Relaxed structures from a DFT study of the hcp Ru(0001) / Os2Al3-type Os2Al3(110) junction

They can include metastable forms and reference structures, such as a clean host or a free molecule. Learned potentials proposed many of the starting structures, and made any amorphous part.

The stack (45 Al, 30 Os and 75 Ru atoms), relaxed in r2SCAN under constraints:
150
Lattice="9.7132 0 0 0.5391 9.6968 0 0 0 33" pbc="T T F"
Ru 8.224 0.429 6.5
Ru 1.137 1.075 6.5
Ru 3.763 1.722 6.5
Ru 6.389 2.368 6.5
Ru 9.015 3.015 6.5
Ru 1.928 3.661 6.5
Ru 4.554 4.307 6.5
Ru 7.18 4.954 6.5
Ru 9.807 5.6 6.5
Ru 2.719 6.247 6.5
Ru 5.346 6.893 6.5
Ru 7.972 7.54 6.5
Ru 0.885 8.186 6.5
Ru 3.511 8.833 6.5
Ru 6.137 9.479 6.5
Ru 0.002 0.002 8.636
Ru 2.628 0.649 8.636
Ru 5.255 1.295 8.636
Ru 7.881 1.942 8.636
Ru 0.794 2.588 8.636
Ru 3.42 3.234 8.636
Ru 6.046 3.881 8.636
Ru 8.672 4.527 8.636
Ru 1.585 5.174 8.636
Ru 4.211 5.82 8.636
Ru 6.837 6.467 8.636
Ru 9.463 7.113 8.636
Ru 2.376 7.76 8.636
Ru 5.002 8.406 8.636
Ru 7.628 9.053 8.636
Ru 8.223 0.413 10.777
Ru 1.145 1.079 10.775
Ru 3.767 1.713 10.779
Ru 6.391 2.367 10.776
Ru 9.012 3.012 10.776
Ru 1.924 3.658 10.779
Ru 4.547 4.298 10.764
Ru 7.187 4.95 10.77
Ru 9.81 5.591 10.765
Ru 2.724 6.245 10.774
Ru 5.347 6.895 10.77
Ru 7.977 7.54 10.786
Ru 0.872 8.181 10.778
Ru 3.512 8.824 10.775
Ru 6.132 9.478 10.764
Ru 6.833 6.459 12.843
Ru 0.023 0.017 12.916
Ru 2.625 0.633 12.91
Ru 5.264 1.306 12.926
Ru 7.869 1.926 12.871
Ru 0.782 2.58 12.912
Ru 3.406 3.218 12.907
Ru 6.047 3.876 12.909
Ru 8.672 4.526 12.94
Ru 1.601 5.178 12.923
Ru 4.212 5.818 12.91
Ru 9.451 7.093 12.948
Ru 2.364 7.744 12.87
Ru 5.006 8.401 12.94
Ru 7.612 9.037 12.947
Ru 8.244 0.351 14.982
Ru 1.219 1.146 15.027
Ru 6.45 2.427 15.009
Ru 8.96 3.004 14.992
Ru 4.507 4.258 14.984
Ru 7.175 4.994 14.983
Ru 2.783 6.297 15.007
Ru 5.393 6.884 14.983
Ru 0.81 8.205 14.984
Ru 3.498 8.775 14.99
Ru 3.777 1.73 15.05
Ru 1.94 3.67 15.051
Ru 9.858 5.52 15.061
Ru 8.003 7.566 15.128
Ru 6.061 9.527 15.061
Al 7.872 1.404 17.238
Al 7.543 4.002 17.25
Al 4.412 7.312 17.247
Al 1.838 7.783 17.239
Os 3.334 0.141 17.282
Os 5.379 2.078 17.287
Os 0.324 3.323 17.283
Os 2.37 5.258 17.289
Os 6.887 6.519 17.309
Os 9.065 8.575 17.33
Al 0.755 0.717 17.4
Al 2.848 2.696 17.394
Al 4.933 4.67 17.396
Al 9.453 5.997 17.5
Al 6.51 9.109 17.502
Os 7.024 0.538 19.51
Os 1.741 1.649 19.52
Al 9.022 2.403 19.487
Al 6.392 2.998 19.49
Os 3.958 3.746 19.522
Os 8.395 4.864 19.507
Al 3.345 6.219 19.49
Os 0.924 6.985 19.51
Os 5.32 8.114 19.507
Al 2.897 8.877 19.487
Al 4.384 1.08 19.588
Al 1.318 4.32 19.589
Al 5.974 5.653 19.562
Al 7.977 7.548 19.566
Al 9.985 9.446 19.573
Os 3.278 0.039 21.716
Al 0.848 0.805 21.73
Al 7.925 1.373 21.72
Os 5.485 2.127 21.717
Al 2.851 2.699 21.715
Os 0.218 3.273 21.716
Al 7.492 4.028 21.72
Al 4.857 4.596 21.727
Os 2.426 5.36 21.717
Al 9.512 5.928 21.705
Os 6.883 6.513 21.723
Al 4.436 7.258 21.72
Al 1.807 7.838 21.72
Os 9.072 8.583 21.727
Al 6.445 9.17 21.704
Os 7.006 0.505 23.901
Al 4.38 1.083 23.901
Os 1.754 1.662 23.901
Al 9.026 2.415 23.901
Al 6.389 2.984 23.901
Os 3.948 3.737 23.901
Al 1.322 4.316 23.901
Os 8.409 4.894 23.901
Al 5.968 5.648 23.901
Al 3.331 6.216 23.901
Os 0.89 6.969 23.901
Al 7.977 7.548 23.901
Os 5.351 8.127 23.901
Al 2.91 8.88 23.901
Al 9.986 9.448 23.901
Os 3.283 0.046 26.094
Al 0.842 0.799 26.094
Al 7.918 1.368 26.094
Os 5.477 2.121 26.094
Al 2.851 2.7 26.094
Os 0.225 3.278 26.094
Al 7.497 4.031 26.094
Al 4.86 4.6 26.094
Os 2.419 5.353 26.094
Al 9.506 5.932 26.094
Os 6.88 6.51 26.094
Al 4.439 7.264 26.094
Al 1.802 7.832 26.094
Os 9.074 8.585 26.094
Al 6.448 9.164 26.094

The stack (45 Al, 30 Os and 75 Ru atoms), relaxed in r2SCAN under constraints:
150
Lattice="9.7132 0 0 0.5391 9.6968 0 0 0 33" pbc="T T F"
Ru 8.224 0.429 6.5
Ru 1.137 1.075 6.5
Ru 3.763 1.722 6.5
Ru 6.389 2.368 6.5
Ru 9.015 3.015 6.5
Ru 1.928 3.661 6.5
Ru 4.554 4.307 6.5
Ru 7.18 4.954 6.5
Ru 9.807 5.6 6.5
Ru 2.719 6.247 6.5
Ru 5.346 6.893 6.5
Ru 7.972 7.54 6.5
Ru 0.885 8.186 6.5
Ru 3.511 8.833 6.5
Ru 6.137 9.479 6.5
Ru 0.002 0.002 8.636
Ru 2.628 0.649 8.636
Ru 5.255 1.295 8.636
Ru 7.881 1.942 8.636
Ru 0.794 2.588 8.636
Ru 3.42 3.234 8.636
Ru 6.046 3.881 8.636
Ru 8.672 4.527 8.636
Ru 1.585 5.174 8.636
Ru 4.211 5.82 8.636
Ru 6.837 6.467 8.636
Ru 9.463 7.113 8.636
Ru 2.376 7.76 8.636
Ru 5.002 8.406 8.636
Ru 7.628 9.053 8.636
Ru 8.219 0.428 10.765
Ru 1.136 1.061 10.776
Ru 3.772 1.726 10.774
Ru 6.394 2.359 10.779
Ru 9.019 3.014 10.773
Ru 1.927 3.66 10.777
Ru 4.551 4.305 10.78
Ru 7.173 4.945 10.765
Ru 9.813 5.597 10.769
Ru 2.722 6.238 10.764
Ru 5.351 6.892 10.773
Ru 7.974 7.541 10.77
Ru 0.892 8.188 10.785
Ru 3.501 8.828 10.779
Ru 6.14 9.473 10.777
Ru 9.462 7.107 12.846
Ru 2.647 0.663 12.915
Ru 5.255 1.283 12.914
Ru 7.895 1.955 12.928
Ru 0.785 2.576 12.87
Ru 3.411 3.23 12.912
Ru 6.037 3.866 12.9
Ru 8.671 4.523 12.906
Ru 1.583 5.175 12.942
Ru 4.228 5.827 12.928
Ru 6.84 6.463 12.908
Ru 2.366 7.741 12.946
Ru 4.993 8.395 12.868
Ru 7.634 9.046 12.941
Ru 10.239 9.685 12.942
Ru 1.157 1 14.98
Ru 3.837 1.792 15.016
Ru 9.086 3.075 15.006
Ru 1.883 3.655 14.996
Ru 4.574 4.322 15.049
Ru 7.124 4.911 14.995
Ru 9.793 5.639 14.987
Ru 5.41 6.95 14.999
Ru 8.024 7.524 14.985
Ru 3.443 8.852 14.983
Ru 6.133 9.433 14.996
Ru 8.141 0.474 15.064
Ru 6.409 2.376 15.05
Ru 2.764 6.161 15.06
Ru 0.93 8.23 15.126
Al 0.872 2.087 17.236
Al 0.553 4.689 17.248
Al 4.542 8.468 17.228
Os 6.031 0.811 17.287
Os 8.073 2.745 17.29
Os 3.018 3.991 17.282
Os 5.077 5.929 17.285
Os 9.597 7.197 17.308
Al 7.119 7.996 17.257
Os 2.055 9.252 17.33
Al 3.469 1.398 17.417
Al 5.552 3.377 17.392
Al 7.655 5.346 17.373
Al 8.684 0.097 17.492
Al 2.461 6.679 17.506
Os 9.729 1.217 19.508
Os 4.45 2.33 19.523
Al 2.013 3.081 19.49
Al 9.097 3.675 19.482
Os 6.668 4.427 19.514
Os 1.388 5.545 19.506
Al 6.052 6.894 19.486
Os 3.634 7.663 19.509
Os 8.031 8.792 19.505
Al 5.602 9.552 19.488
Al 2.434 0.426 19.574
Al 7.088 1.756 19.589
Al 4.024 4.997 19.584
Al 8.677 6.329 19.557
Al 0.97 8.225 19.565
Al 8.613 0.151 21.702
Os 5.985 0.717 21.714
Al 3.555 1.483 21.728
Al 0.918 2.05 21.718
Os 8.193 2.806 21.713
Al 5.561 3.379 21.712
Os 2.925 3.952 21.713
Al 0.485 4.705 21.716
Al 7.564 5.274 21.723
Os 5.133 6.039 21.713
Al 2.506 6.606 21.702
Os 9.59 7.19 21.719
Al 7.144 7.936 21.716
Al 4.516 8.516 21.719
Os 2.066 9.261 21.724
Al 2.442 0.43 23.897
Os 9.714 1.183 23.897
Al 7.088 1.762 23.897
Os 4.462 2.341 23.897
Al 2.02 3.094 23.897
Al 9.097 3.662 23.897
Os 6.655 4.415 23.897
Al 4.03 4.994 23.897
Os 1.404 5.573 23.897
Al 8.676 6.326 23.897
Al 6.039 6.894 23.897
Os 3.597 7.648 23.897
Al 0.972 8.226 23.897
Os 8.059 8.805 23.897
Al 5.617 9.558 23.897
Al 8.617 0.146 26.09
Os 5.991 0.724 26.09
Al 3.549 1.478 26.09
Al 0.913 2.046 26.09
Os 8.185 2.799 26.09
Al 5.559 3.378 26.09
Os 2.933 3.957 26.09
Al 0.491 4.71 26.09
Al 7.568 5.278 26.09
Os 5.126 6.032 26.09
Al 2.501 6.61 26.09
Os 9.588 7.189 26.09
Al 7.146 7.942 26.09
Al 4.51 8.511 26.09
Os 2.068 9.264 26.09

The stack (45 Al, 30 Os and 75 Ru atoms), relaxed in r2SCAN under constraints:
150
Lattice="9.7132 0 0 0.5391 9.6968 0 0 0 33" pbc="T T F"
Ru 8.224 0.429 6.5
Ru 1.137 1.075 6.5
Ru 3.763 1.722 6.5
Ru 6.389 2.368 6.5
Ru 9.015 3.015 6.5
Ru 1.928 3.661 6.5
Ru 4.554 4.307 6.5
Ru 7.18 4.954 6.5
Ru 9.807 5.6 6.5
Ru 2.719 6.247 6.5
Ru 5.346 6.893 6.5
Ru 7.972 7.54 6.5
Ru 0.885 8.186 6.5
Ru 3.511 8.833 6.5
Ru 6.137 9.479 6.5
Ru 0.002 0.002 8.636
Ru 2.628 0.649 8.636
Ru 5.255 1.295 8.636
Ru 7.881 1.942 8.636
Ru 0.794 2.588 8.636
Ru 3.42 3.234 8.636
Ru 6.046 3.881 8.636
Ru 8.672 4.527 8.636
Ru 1.585 5.174 8.636
Ru 4.211 5.82 8.636
Ru 6.837 6.467 8.636
Ru 9.463 7.113 8.636
Ru 2.376 7.76 8.636
Ru 5.002 8.406 8.636
Ru 7.628 9.053 8.636
Ru 8.23 0.43 10.769
Ru 1.135 1.077 10.772
Ru 3.765 1.722 10.785
Ru 6.378 2.362 10.77
Ru 9.021 3.007 10.774
Ru 1.926 3.657 10.76
Ru 4.554 4.299 10.779
Ru 7.186 4.959 10.773
Ru 9.812 5.596 10.785
Ru 2.718 6.241 10.78
Ru 5.344 6.889 10.779
Ru 7.964 7.54 10.775
Ru 0.88 8.174 10.766
Ru 3.521 8.833 10.772
Ru 6.143 9.467 10.773
Ru 2.619 0.646 12.861
Ru 5.247 1.269 12.922
Ru 7.874 1.924 12.885
Ru 0.794 2.583 12.948
Ru 6.06 3.892 12.906
Ru 8.673 4.513 12.872
Ru 1.585 5.175 12.949
Ru 4.203 5.807 12.87
Ru 6.832 6.465 12.937
Ru 9.44 7.103 12.913
Ru 2.389 7.766 12.903
Ru 5.005 8.4 12.94
Ru 7.648 9.065 12.927
Ru 10.243 9.691 12.892
Ru 3.419 3.226 12.951
Ru 8.293 0.488 15.042
Ru 1.129 1.054 14.991
Ru 6.296 2.387 14.974
Ru 8.995 2.988 14.992
Ru 1.906 3.661 15.045
Ru 4.595 4.287 14.986
Ru 7.27 4.969 14.987
Ru 2.733 6.297 14.99
Ru 5.317 6.877 15.02
Ru 0.898 8.088 14.971
Ru 3.519 8.907 14.98
Ru 3.813 1.728 15.087
Ru 9.813 5.642 15.07
Ru 7.933 7.563 15.071
Ru 6.17 9.423 15.073
Al 9.723 1.775 17.228
Al 3.98 5.525 17.211
Os 2.455 1.017 17.289
Al 7.144 2.28 17.301
Os 4.602 3.02 17.306
Os 9.123 4.26 17.283
Al 6.56 4.949 17.347
Os 1.509 6.267 17.291
Os 6.122 7.531 17.329
Al 3.58 8.131 17.321
Al 0.939 8.863 17.323
Os 8.11 9.418 17.33
Al 5.003 0.455 17.433
Al 8.685 6.829 17.418
Al 2.015 3.636 17.583
Al 1.514 0.114 19.531
Al 8.597 0.695 19.485
Os 6.169 1.458 19.516
Os 0.866 2.574 19.521
Al 8.16 3.354 19.52
Al 5.542 3.919 19.544
Os 3.127 4.711 19.522
Os 7.538 5.817 19.518
Al 5.101 6.575 19.486
Al 2.473 7.166 19.528
Os 9.762 7.923 19.516
Os 4.477 9.048 19.515
Al 3.522 2.023 19.576
Al 0.469 5.252 19.579
Al 7.118 8.486 19.62
Al 5.053 0.406 21.713
Os 2.421 0.984 21.723
Al 9.689 1.729 21.73
Al 7.06 2.308 21.725
Os 4.62 3.064 21.726
Al 1.994 3.639 21.71
Os 9.08 4.211 21.722
Al 6.645 4.97 21.729
Al 4.014 5.548 21.731
Os 1.568 6.293 21.723
Al 8.65 6.871 21.714
Os 6.015 7.441 21.724
Al 3.581 8.205 21.727
Al 0.945 8.768 21.725
Os 8.225 9.531 21.724
Al 1.513 0.121 23.906
Al 8.59 0.69 23.906
Os 6.148 1.443 23.906
Al 3.522 2.022 23.906
Os 0.896 2.601 23.906
Al 8.168 3.354 23.906
Al 5.532 3.922 23.906
Os 3.09 4.675 23.906
Al 0.464 5.254 23.906
Os 7.552 5.833 23.906
Al 5.11 6.586 23.906
Al 2.474 7.154 23.906
Os 9.745 7.908 23.906
Al 7.12 8.486 23.906
Os 4.494 9.065 23.906
Al 5.051 0.406 26.099
Os 2.425 0.984 26.099
Al 9.697 1.738 26.099
Al 7.061 2.306 26.099
Os 4.619 3.059 26.099
Al 1.993 3.638 26.099
Os 9.081 4.217 26.099
Al 6.639 4.97 26.099
Al 4.003 5.538 26.099
Os 1.561 6.292 26.099
Al 8.649 6.87 26.099
Os 6.023 7.449 26.099
Al 3.581 8.202 26.099
Al 0.945 8.771 26.099
Os 8.216 9.524 26.099

The stack (45 Al, 30 Os and 74 Ru atoms), relaxed in r2SCAN under constraints:
149
Lattice="9.7132 0 0 0.5391 9.6968 0 0 0 33" pbc="T T F"
Ru 8.224 0.429 6.5
Ru 1.137 1.075 6.5
Ru 3.763 1.722 6.5
Ru 6.389 2.368 6.5
Ru 9.015 3.015 6.5
Ru 1.928 3.661 6.5
Ru 4.554 4.307 6.5
Ru 7.18 4.954 6.5
Ru 9.807 5.6 6.5
Ru 2.719 6.247 6.5
Ru 5.346 6.893 6.5
Ru 7.972 7.54 6.5
Ru 0.885 8.186 6.5
Ru 3.511 8.833 6.5
Ru 6.137 9.479 6.5
Ru 0.002 0.002 8.636
Ru 2.628 0.649 8.636
Ru 5.255 1.295 8.636
Ru 7.881 1.942 8.636
Ru 0.794 2.588 8.636
Ru 3.42 3.234 8.636
Ru 6.046 3.881 8.636
Ru 8.672 4.527 8.636
Ru 1.585 5.174 8.636
Ru 4.211 5.82 8.636
Ru 6.837 6.467 8.636
Ru 9.463 7.113 8.636
Ru 2.376 7.76 8.636
Ru 5.002 8.406 8.636
Ru 7.628 9.053 8.636
Ru 8.228 0.429 10.771
Ru 1.137 1.078 10.768
Ru 3.763 1.724 10.783
Ru 6.378 2.363 10.769
Ru 9.022 3.01 10.77
Ru 1.927 3.657 10.765
Ru 4.552 4.297 10.777
Ru 7.192 4.958 10.775
Ru 9.814 5.595 10.783
Ru 2.712 6.24 10.778
Ru 5.342 6.886 10.778
Ru 7.968 7.54 10.769
Ru 0.882 8.172 10.768
Ru 3.52 8.839 10.775
Ru 6.143 9.471 10.77
Ru 2.614 0.658 12.879
Ru 5.249 1.272 12.919
Ru 7.873 1.919 12.881
Ru 0.815 2.606 12.93
Ru 3.391 3.246 12.936
Ru 6.067 3.892 12.897
Ru 8.685 4.509 12.879
Ru 1.601 5.141 12.939
Ru 4.195 5.802 12.865
Ru 6.832 6.467 12.928
Ru 9.443 7.105 12.918
Ru 2.39 7.776 12.896
Ru 5.007 8.397 12.927
Ru 7.641 9.061 12.914
Ru 10.236 9.69 12.883
Ru 8.293 0.491 15.037
Ru 1.112 1.067 14.985
Ru 6.302 2.39 14.964
Ru 9.007 2.987 14.986
Ru 4.609 4.302 14.981
Ru 7.252 4.97 14.975
Ru 2.724 6.303 14.985
Ru 5.314 6.861 15.01
Ru 0.904 8.092 14.963
Ru 3.532 8.897 14.974
Ru 3.793 1.738 15.086
Ru 9.822 5.628 15.087
Ru 7.946 7.556 15.058
Ru 6.155 9.451 15.057
Al 9.658 1.782 17.208
Al 3.914 5.534 17.19
Os 2.398 1.02 17.257
Al 7.076 2.292 17.307
Os 4.526 3.024 17.272
Al 1.926 3.655 17.285
Os 9.034 4.275 17.258
Al 6.488 4.966 17.318
Os 1.44 6.285 17.271
Os 6.046 7.552 17.313
Al 3.488 8.137 17.318
Al 0.849 8.873 17.305
Os 8.028 9.428 17.313
Al 4.933 0.459 17.412
Al 8.613 6.837 17.412
Al 1.442 0.133 19.497
Al 8.524 0.71 19.457
Os 6.091 1.467 19.496
Al 3.446 2.037 19.538
Os 0.814 2.605 19.454
Al 8.094 3.369 19.498
Al 5.459 3.93 19.51
Os 3.03 4.7 19.45
Al 0.393 5.263 19.539
Os 7.458 5.832 19.495
Al 5.023 6.585 19.456
Al 2.396 7.169 19.51
Os 9.685 7.936 19.495
Os 4.405 9.058 19.494
Al 7.044 8.498 19.598
Al 4.979 0.415 21.684
Os 2.35 0.997 21.689
Al 9.626 1.752 21.675
Al 6.989 2.32 21.694
Os 4.544 3.071 21.692
Al 1.92 3.651 21.667
Os 9.006 4.227 21.689
Al 6.564 4.98 21.697
Al 3.925 5.548 21.675
Os 1.487 6.303 21.692
Al 8.572 6.885 21.684
Os 5.938 7.451 21.693
Al 3.505 8.213 21.697
Al 0.873 8.785 21.694
Os 8.152 9.545 21.693
Al 1.438 0.133 23.871
Al 8.515 0.702 23.871
Os 6.073 1.455 23.871
Al 3.447 2.034 23.871
Os 0.821 2.612 23.871
Al 8.093 3.366 23.871
Al 5.457 3.934 23.871
Os 3.015 4.687 23.871
Al 0.389 5.266 23.871
Os 7.477 5.845 23.871
Al 5.035 6.598 23.871
Al 2.399 7.166 23.871
Os 9.67 7.919 23.871
Al 7.045 8.498 23.871
Os 4.419 9.077 23.871
Al 4.976 0.417 26.063
Os 2.35 0.996 26.063
Al 9.622 1.749 26.063
Al 6.986 2.318 26.063
Os 4.544 3.071 26.063
Al 1.918 3.65 26.063
Os 9.006 4.228 26.063
Al 6.564 4.982 26.063
Al 3.928 5.55 26.063
Os 1.486 6.303 26.063
Al 8.574 6.882 26.063
Os 5.948 7.461 26.063
Al 3.506 8.214 26.063
Al 0.87 8.782 26.063
Os 8.141 9.536 26.063

One of the parted halves (75 Ru atoms), relaxed in r2SCAN with the first 30 atoms held:
75
Lattice="9.7132 0 0 0.5391 9.6968 0 0 0 33" pbc="T T F"
Ru 8.224 0.429 6.5
Ru 1.137 1.075 6.5
Ru 3.763 1.722 6.5
Ru 6.389 2.368 6.5
Ru 9.015 3.015 6.5
Ru 1.928 3.661 6.5
Ru 4.554 4.307 6.5
Ru 7.18 4.954 6.5
Ru 9.807 5.6 6.5
Ru 2.719 6.247 6.5
Ru 5.346 6.893 6.5
Ru 7.972 7.54 6.5
Ru 0.885 8.186 6.5
Ru 3.511 8.833 6.5
Ru 6.137 9.479 6.5
Ru 0.002 0.002 8.636
Ru 2.628 0.649 8.636
Ru 5.255 1.295 8.636
Ru 7.881 1.942 8.636
Ru 0.794 2.588 8.636
Ru 3.42 3.234 8.636
Ru 6.046 3.881 8.636
Ru 8.672 4.527 8.636
Ru 1.585 5.174 8.636
Ru 4.211 5.82 8.636
Ru 6.837 6.467 8.636
Ru 9.463 7.113 8.636
Ru 2.376 7.76 8.636
Ru 5.002 8.406 8.636
Ru 7.628 9.053 8.636
Ru 8.227 0.427 10.772
Ru 1.14 1.073 10.773
Ru 3.766 1.72 10.773
Ru 6.392 2.366 10.773
Ru 9.018 3.013 10.772
Ru 1.931 3.659 10.773
Ru 4.557 4.305 10.773
Ru 7.183 4.952 10.773
Ru 9.81 5.598 10.773
Ru 2.722 6.245 10.773
Ru 5.349 6.891 10.773
Ru 7.975 7.538 10.773
Ru 0.888 8.184 10.773
Ru 3.514 8.831 10.773
Ru 6.14 9.477 10.773
Ru 0.001 0.002 12.925
Ru 2.627 0.648 12.926
Ru 5.253 1.295 12.926
Ru 7.879 1.941 12.926
Ru 0.792 2.587 12.926
Ru 3.419 3.234 12.926
Ru 6.045 3.881 12.926
Ru 8.671 4.527 12.925
Ru 1.583 5.173 12.926
Ru 4.21 5.82 12.925
Ru 6.836 6.466 12.926
Ru 9.462 7.113 12.925
Ru 2.375 7.759 12.927
Ru 5.001 8.406 12.926
Ru 7.627 9.052 12.926
Ru 8.22 0.425 14.983
Ru 1.133 1.07 14.983
Ru 3.76 1.717 14.983
Ru 6.385 2.362 14.983
Ru 9.013 3.011 14.983
Ru 1.924 3.655 14.983
Ru 4.551 4.304 14.983
Ru 7.177 4.949 14.983
Ru 9.804 5.596 14.984
Ru 2.715 6.241 14.983
Ru 5.342 6.888 14.983
Ru 7.968 7.535 14.983
Ru 0.882 8.181 14.983
Ru 3.507 8.829 14.983
Ru 6.134 9.474 14.983

One of the parted halves (45 Al and 30 Os atoms), relaxed in r2SCAN with the first 30 atoms held:
75
Lattice="9.7132 0 0 0.5391 9.6968 0 0 0 33" pbc="T T F"
Al 2.442 0.43 23.897
Os 9.714 1.183 23.897
Al 7.088 1.762 23.897
Os 4.462 2.341 23.897
Al 2.02 3.094 23.897
Al 9.097 3.662 23.897
Os 6.655 4.415 23.897
Al 4.03 4.994 23.897
Os 1.404 5.573 23.897
Al 8.676 6.326 23.897
Al 6.039 6.894 23.897
Os 3.597 7.648 23.897
Al 0.972 8.226 23.897
Os 8.059 8.805 23.897
Al 5.617 9.558 23.897
Al 8.617 0.146 26.09
Os 5.991 0.724 26.09
Al 3.549 1.478 26.09
Al 0.913 2.046 26.09
Os 8.185 2.799 26.09
Al 5.559 3.378 26.09
Os 2.933 3.957 26.09
Al 0.491 4.71 26.09
Al 7.568 5.278 26.09
Os 5.126 6.032 26.09
Al 2.501 6.61 26.09
Os 9.588 7.189 26.09
Al 7.146 7.942 26.09
Al 4.51 8.511 26.09
Os 2.068 9.264 26.09
Al 3.528 1.458 17.205
Al 0.932 2.065 17.205
Al 0.47 4.69 17.205
Al 7.588 5.296 17.205
Al 7.125 7.923 17.206
Al 4.53 8.529 17.205
Al 8.618 0.142 17.393
Os 6.057 0.788 17.413
Os 8.117 2.734 17.412
Al 5.556 3.38 17.393
Os 2.995 4.017 17.411
Os 5.062 5.971 17.411
Al 2.499 6.61 17.392
Os 9.65 7.248 17.411
Os 2.005 9.202 17.411
Al 2.451 0.44 19.5
Os 9.738 1.208 19.532
Os 4.434 2.316 19.532
Al 2.008 3.083 19.5
Al 9.106 3.672 19.5
Os 6.68 4.44 19.532
Os 1.376 5.548 19.532
Al 8.664 6.316 19.5
Al 6.048 6.905 19.5
Os 3.622 7.672 19.532
Os 8.032 8.78 19.532
Al 5.606 9.548 19.5
Al 7.086 1.762 19.58
Al 4.028 4.994 19.576
Al 0.97 8.226 19.577
Al 8.616 0.145 21.696
Os 5.984 0.717 21.718
Al 3.546 1.475 21.714
Al 0.915 2.049 21.714
Os 8.19 2.806 21.718
Al 5.558 3.378 21.696
Os 2.926 3.95 21.718
Al 0.488 4.707 21.714
Al 7.57 5.281 21.714
Os 5.132 6.038 21.718
Al 2.5 6.61 21.696
Os 9.581 7.182 21.718
Al 7.143 7.939 21.714
Al 4.512 8.513 21.714
Os 2.074 9.27 21.718
